Relaxed structures: I41md NbP(001) on P-4m2 AlInP2(100) [zincblende (110)]

6 cells of NbP(001) on 3 of AlInP2(100), with [010] along [011]; the film is strained by +4.3% and −1.9% in the plane and −0.9% along its normal. The learned potential PET-MAD placed the film on the substrate, for up to three pairs of terminations. DFT then relaxed up to 6 Å on each side of the interface, with the rest of the substrate held and the rest of the film rigid, and the same atoms of each slab alone.

The interface (15 Al, 15 In, 30 Nb and 60 P atoms), relaxed in r2SCAN+rVV10:
120
Lattice="3.9996 5.688 0 -7.9992 5.688 0 0 0 46.08" pbc="T T F"
P -0.003 1.447 6.763
P -4.002 7.135 6.763
P -0.003 7.135 6.763
Al -2.002 2.474 7.437
Al -6.002 8.162 7.437
Al -2.002 8.162 7.437
In 0.002 0.021 8.888
In -3.998 5.709 8.888
In 0.002 5.709 8.888
P -2 4.163 9.056
P 2 4.163 9.056
P -2 9.851 9.056
P 0.001 1.526 10.975
Al -1.999 2.829 11.033
P -3.999 7.214 10.975
P 0.001 7.214 10.975
Al -5.998 8.517 11.033
Al -1.998 8.517 11.033
In 0 0 13.004
P -2 4.138 13.004
P 2 4.138 13.004
In -4 5.688 13.004
In 0 5.688 13.004
P -2 9.826 13.004
P 0 1.55 15.004
Al -2 2.844 15.004
Al 2 2.844 15.004
P -4 7.238 15.004
P 0 7.238 15.004
Al -2 8.532 15.004
In 0 0 17.004
P -2 4.138 17.004
P 2 4.138 17.004
In -4 5.688 17.004
In 0 5.688 17.004
P -2 9.826 17.004
P 0 1.55 19.004
Al -2 2.844 19.004
Al 2 2.844 19.004
P -4 7.238 19.004
P 0 7.238 19.004
Al -2 8.532 19.004
In -4.059 5.625 20.944
P -1.995 4.176 20.981
In -7.992 5.694 21.005
In 0.043 5.659 20.968
P -2.055 9.768 21.027
P 2.036 4.128 21.053
P 0.034 1.655 22.926
P 0.07 7.304 22.863
Al -1.953 2.955 23.023
P -4.094 7.085 22.977
Al -2.068 8.342 22.957
Al -5.948 8.589 23.134
In -4.602 5.582 24.985
P -1.715 4.083 25.139
In -0.228 6.195 25.079
P -2.034 9.062 25.187
In 0.123 0.81 25.263
P 2.14 3.636 25.571
Nb -0.17 3.244 27.12
Nb -3.621 9.859 27.104
Nb -2.81 5.104 27.207
Nb 1.854 5.958 27.194
Nb -5.596 7.155 27.233
Nb -0.919 8.045 27.205
P -2.534 2.699 28.046
P -5.212 4.732 28.059
P -0.513 5.612 28.086
P -3.233 7.496 28.067
P 0.127 0.869 28.161
P 2.116 3.728 28.236
Nb -1.539 4.17 29.932
Nb -2.211 8.934 29.929
Nb 1.112 2.276 30.015
Nb 3.134 5.142 30.017
Nb -4.214 6.08 29.953
Nb 0.464 7.017 29.953
P -1.222 1.817 30.923
P -3.878 3.704 30.889
P 0.783 4.659 30.924
P -6.526 5.602 30.922
P -1.875 6.552 30.893
P -4.532 8.445 30.92
Nb 0.126 0.865 32.835
Nb -2.541 2.761 32.835
Nb 2.125 3.709 32.835
Nb -5.207 4.657 32.835
Nb -0.541 5.605 32.835
Nb -3.207 7.501 32.835
P -0.207 3.234 33.751
P -2.873 5.13 33.751
P 1.793 6.078 33.751
P -5.539 7.026 33.751
P -0.873 7.974 33.751
P -3.54 9.87 33.751
Nb -1.204 1.812 35.613
Nb -3.87 3.708 35.613
Nb 0.796 4.656 35.613
Nb -6.537 5.604 35.613
Nb -1.87 6.552 35.613
Nb -4.537 8.448 35.613
P 1.129 2.287 36.574
P -1.537 4.183 36.574
P 3.129 5.131 36.574
P -4.204 6.079 36.574
P 0.463 7.027 36.574
P -2.204 8.923 36.574
Nb -0.202 3.233 38.525
Nb -2.869 5.129 38.525
Nb 1.798 6.077 38.525
Nb -5.535 7.025 38.525
Nb -0.869 7.973 38.525
Nb -3.535 9.869 38.525
P 0.129 0.863 39.374
P -2.538 2.759 39.374
P 2.129 3.707 39.374
P -5.204 4.655 39.374
P -0.538 5.603 39.374
P -3.204 7.499 39.374

The strained slab of I41md NbP(001) alone (30 Nb and 30 P atoms), relaxed in r2SCAN+rVV10:
60
Lattice="3.9996 5.688 0 -7.9992 5.688 0 0 0 25.6" pbc="T T F"
Nb -0.276 3.262 6.681
Nb -2.794 5.053 6.727
Nb 1.724 6.106 6.681
Nb -0.794 7.897 6.727
Nb -5.565 7.024 6.838
Nb -3.565 9.868 6.838
P -5.173 4.612 7.34
P -3.173 7.456 7.34
P 0.063 0.888 7.437
P 2.063 3.732 7.437
P -2.527 2.73 7.577
P -0.527 5.574 7.577
Nb -4.212 6.061 9.333
Nb -2.213 8.905 9.333
Nb 1.107 2.279 9.37
Nb -1.547 4.166 9.427
Nb 3.107 5.123 9.37
Nb 0.453 7.01 9.427
P -1.206 1.791 10.336
P -3.899 3.705 10.321
P 0.794 4.635 10.336
P -6.545 5.587 10.308
P -1.899 6.549 10.321
P -4.545 8.431 10.308
Nb 0.117 0.851 12.239
Nb -2.55 2.747 12.239
Nb 2.116 3.695 12.239
Nb -5.216 4.643 12.239
Nb -0.55 5.59 12.239
Nb -3.216 7.487 12.239
P -0.215 3.22 13.155
P -2.882 5.116 13.155
P 1.784 6.064 13.155
P -5.548 7.012 13.155
P -0.882 7.96 13.155
P -3.548 9.856 13.155
Nb -1.213 1.798 15.018
Nb -3.879 3.694 15.018
Nb 0.787 4.642 15.018
Nb -6.545 5.59 15.018
Nb -1.879 6.538 15.018
Nb -4.546 8.434 15.018
P 1.12 2.273 15.979
P -1.546 4.169 15.979
P 3.12 5.117 15.979
P -4.213 6.065 15.979
P 0.454 7.013 15.979
P -2.213 8.909 15.979
Nb -0.211 3.219 17.929
Nb -2.877 5.115 17.929
Nb 1.789 6.063 17.929
Nb -5.544 7.011 17.929
Nb -0.878 7.959 17.929
Nb -3.544 9.855 17.929
P 0.12 0.849 18.778
P -2.546 2.745 18.778
P 2.12 3.693 18.778
P -5.213 4.641 18.778
P -0.547 5.589 18.778
P -3.213 7.485 18.778

The interface (15 Al, 15 In, 30 Nb and 60 P atoms), relaxed in r2SCAN+rVV10:
120
Lattice="3.9996 5.688 0 -7.9992 5.688 0 0 0 46.08" pbc="T T F"
P -2.005 3.938 6.885
P 1.995 3.938 6.885
P -2.005 9.625 6.885
In -4.005 5.266 7.468
In -0.006 5.266 7.468
In -4.005 10.954 7.468
P 0 1.528 9.023
Al -1.999 2.82 8.974
P -4 7.216 9.023
P 0 7.216 9.023
Al -5.999 8.508 8.974
Al -1.999 8.508 8.974
P -1.998 4.105 11.016
P 2.001 4.105 11.016
P -1.999 9.793 11.016
In -3.997 5.67 11.064
In 0.002 5.67 11.064
In -3.997 11.358 11.064
P 0 1.55 13.031
Al -2 2.844 13.031
Al 2 2.844 13.031
P -4 7.238 13.031
P 0 7.238 13.031
Al -2 8.532 13.031
In 0 0 15.031
P -2 4.138 15.031
P 2 4.138 15.031
In -4 5.688 15.031
In 0 5.688 15.031
P -2 9.826 15.031
P 0 1.55 17.031
Al -2 2.844 17.031
Al 2 2.844 17.031
P -4 7.238 17.031
P 0 7.238 17.031
Al -2 8.532 17.031
In 0 0 19.031
P -2 4.138 19.031
P 2 4.138 19.031
In -4 5.688 19.031
In 0 5.688 19.031
P -2 9.826 19.031
P -0.024 1.527 21.025
Al -1.97 2.884 21.045
P 0.03 7.282 21.035
Al -6.024 8.492 20.991
Al -1.999 8.52 21.02
P -3.999 7.22 21.058
In -4.084 11.231 22.915
P 1.885 4.079 22.952
P -1.932 4.221 23.029
P -1.99 9.804 23.006
In -4.016 5.697 23.102
In 0.039 5.893 23.148
Al 1.56 2.925 25.003
P -0.018 1.09 25.087
Al -1.119 3.345 25.056
P -3.77 7.127 25.186
Al -2.546 9.141 25.231
P 0.13 6.797 25.616
Nb -1.681 1.641 27.084
Nb -4.248 3.422 27.084
Nb 0.405 4.608 27.094
Nb -6.95 5.481 27.068
Nb -2.198 6.488 27.072
Nb -4.861 8.32 27.158
P 0.758 2.194 27.965
P -1.924 4.056 27.976
P 2.741 4.996 27.99
P -4.59 5.88 27.96
P -2.552 8.796 28.017
P 0.095 6.89 28.172
Nb -0.259 0.749 29.85
Nb -2.915 2.653 29.909
Nb 1.728 3.567 29.867
Nb -5.584 4.518 29.867
Nb -0.95 5.443 29.904
Nb -3.594 7.35 29.855
P -0.583 3.101 30.824
P -3.27 5.003 30.83
P 1.414 5.945 30.824
P -5.929 6.888 30.804
P -1.265 7.836 30.828
P -3.929 9.735 30.804
Nb 0.738 2.151 32.739
Nb -1.929 4.046 32.739
Nb 2.737 4.995 32.739
Nb -4.595 5.942 32.739
Nb 0.071 6.891 32.739
Nb -2.595 8.787 32.739
P -1.594 1.676 33.656
P -4.261 3.572 33.656
P 0.406 4.52 33.656
P -6.927 5.468 33.656
P -2.261 6.416 33.656
P -4.927 8.312 33.656
Nb -0.592 3.098 35.517
Nb -3.258 4.994 35.517
Nb 1.408 5.942 35.517
Nb -5.925 6.89 35.517
Nb -1.258 7.838 35.517
Nb -3.925 9.734 35.517
P -0.259 0.729 36.479
P -2.925 2.625 36.479
P 1.741 3.573 36.479
P -5.591 4.521 36.479
P -0.925 5.469 36.479
P -3.592 7.365 36.479
Nb -1.59 1.675 38.429
Nb -4.256 3.571 38.429
Nb 0.41 4.519 38.429
Nb -6.923 5.467 38.429
Nb -2.257 6.415 38.429
Nb -4.923 8.311 38.429
P 0.741 2.149 39.278
P -1.926 4.045 39.278
P 2.741 4.992 39.278
P -4.592 5.941 39.278
P 0.074 6.888 39.278
P -2.592 8.784 39.278
